Relaxed structures: RhAl5

In RhAl5, every Rh atom was replaced by Cu, Pd or Pt. Each began in the structure of RhAl5, and the atoms and the lattice relaxed within its symmetry.

RhAl5 (I4/mcm), relaxed in LDA (VASP):
{"group": "I4/mcm", "cell": {"a": 6.315, "c": 9.665}, "sites": [["Al", "4c", 0, 0, 0], ["Al", "16l", 0.1531, 0.3469, 0.3561], ["Rh", "4a", 0, 0, 0.25]]}

RhAl5 (I4/mcm), relaxed in SG4 (VASP):
{"group": "I4/mcm", "cell": {"a": 6.331, "c": 9.746}, "sites": [["Al", "4c", 0, 0, 0], ["Al", "16l", 0.1534, 0.3466, 0.3564], ["Rh", "4a", 0, 0, 0.25]]}

RhAl5 (I4/mcm), relaxed in HSEsol (our DFT code):
{"group": "I4/mcm", "cell": {"a": 6.362, "c": 9.584}, "sites": [["Al", "4c", 0, 0, 0], ["Al", "16l", 0.1544, 0.3456, 0.3556], ["Rh", "4a", 0, 0, 0.25]]}

CuAl5 (I4/mcm), relaxed in PBEsol (our DFT code):
{"group": "I4/mcm", "cell": {"a": 6.197, "c": 10.075}, "sites": [["Al", "4c", 0, 0, 0], ["Al", "16l", 0.1529, 0.3471, 0.3598], ["Cu", "4a", 0, 0, 0.25]]}

CuAl5 (I4/mcm), relaxed in SG4 (VASP):
{"group": "I4/mcm", "cell": {"a": 6.19, "c": 10.082}, "sites": [["Al", "4c", 0, 0, 0], ["Al", "16l", 0.153, 0.347, 0.36], ["Cu", "4a", 0, 0, 0.25]]}

CuAl5 (I4/mcm), relaxed in r2SCAN+SOC (our DFT code):
{"group": "I4/mcm", "cell": {"a": 6.205, "c": 10.045}, "sites": [["Al", "4c", 0, 0, 0], ["Al", "16l", 0.1529, 0.3471, 0.3596], ["Cu", "4a", 0, 0, 0.25]]}

CuAl5 (I4/mcm), relaxed in HSE06 (our DFT code):
{"group": "I4/mcm", "cell": {"a": 6.254, "c": 10.064}, "sites": [["Al", "4c", 0, 0, 0], ["Al", "16l", 0.1522, 0.3478, 0.3601], ["Cu", "4a", 0, 0, 0.25]]}

CuAl5 (I4/mcm), relaxed in HSEsol (our DFT code):
{"group": "I4/mcm", "cell": {"a": 6.207, "c": 10.024}, "sites": [["Al", "4c", 0, 0, 0], ["Al", "16l", 0.1525, 0.3475, 0.3599], ["Cu", "4a", 0, 0, 0.25]]}

PdAl5 (I4/mcm), relaxed in SG4 (VASP):
{"group": "I4/mcm", "cell": {"a": 6.319, "c": 10.007}, "sites": [["Al", "4c", 0, 0, 0], ["Al", "16l", 0.15, 0.35, 0.3594], ["Pd", "4a", 0, 0, 0.25]]}

PdAl5 (I4/mcm), relaxed in r2SCAN+SOC (our DFT code):
{"group": "I4/mcm", "cell": {"a": 6.361, "c": 9.965}, "sites": [["Al", "4c", 0, 0, 0], ["Al", "16l", 0.1495, 0.3505, 0.3585], ["Pd", "4a", 0, 0, 0.25]]}

PdAl5 (I4/mcm), relaxed in HSEsol (our DFT code):
{"group": "I4/mcm", "cell": {"a": 6.326, "c": 9.937}, "sites": [["Al", "4c", 0, 0, 0], ["Al", "16l", 0.1497, 0.3503, 0.3584], ["Pd", "4a", 0, 0, 0.25]]}

PtAl5 (I4/mcm), relaxed in LDA (VASP):
{"group": "I4/mcm", "cell": {"a": 6.314, "c": 9.91}, "sites": [["Al", "4c", 0, 0, 0], ["Al", "16l", 0.1488, 0.3512, 0.3588], ["Pt", "4a", 0, 0, 0.25]]}

PtAl5 (I4/mcm), relaxed in SG4 (VASP):
{"group": "I4/mcm", "cell": {"a": 6.331, "c": 9.969}, "sites": [["Al", "4c", 0, 0, 0], ["Al", "16l", 0.1493, 0.3507, 0.3589], ["Pt", "4a", 0, 0, 0.25]]}

PtAl5 (I4/mcm), relaxed in r2SCAN+SOC (our DFT code):
{"group": "I4/mcm", "cell": {"a": 6.365, "c": 9.936}, "sites": [["Al", "4c", 0, 0, 0], ["Al", "16l", 0.1487, 0.3513, 0.3583], ["Pt", "4a", 0, 0, 0.25]]}

PtAl5 (I4/mcm), relaxed in HSE06 (our DFT code):
{"group": "I4/mcm", "cell": {"a": 6.367, "c": 9.95}, "sites": [["Al", "4c", 0, 0, 0], ["Al", "16l", 0.1488, 0.3512, 0.3581], ["Pt", "4a", 0, 0, 0.25]]}

PtAl5 (I4/mcm), relaxed in HSEsol (our DFT code):
{"group": "I4/mcm", "cell": {"a": 6.333, "c": 9.909}, "sites": [["Al", "4c", 0, 0, 0], ["Al", "16l", 0.149, 0.351, 0.3582], ["Pt", "4a", 0, 0, 0.25]]}
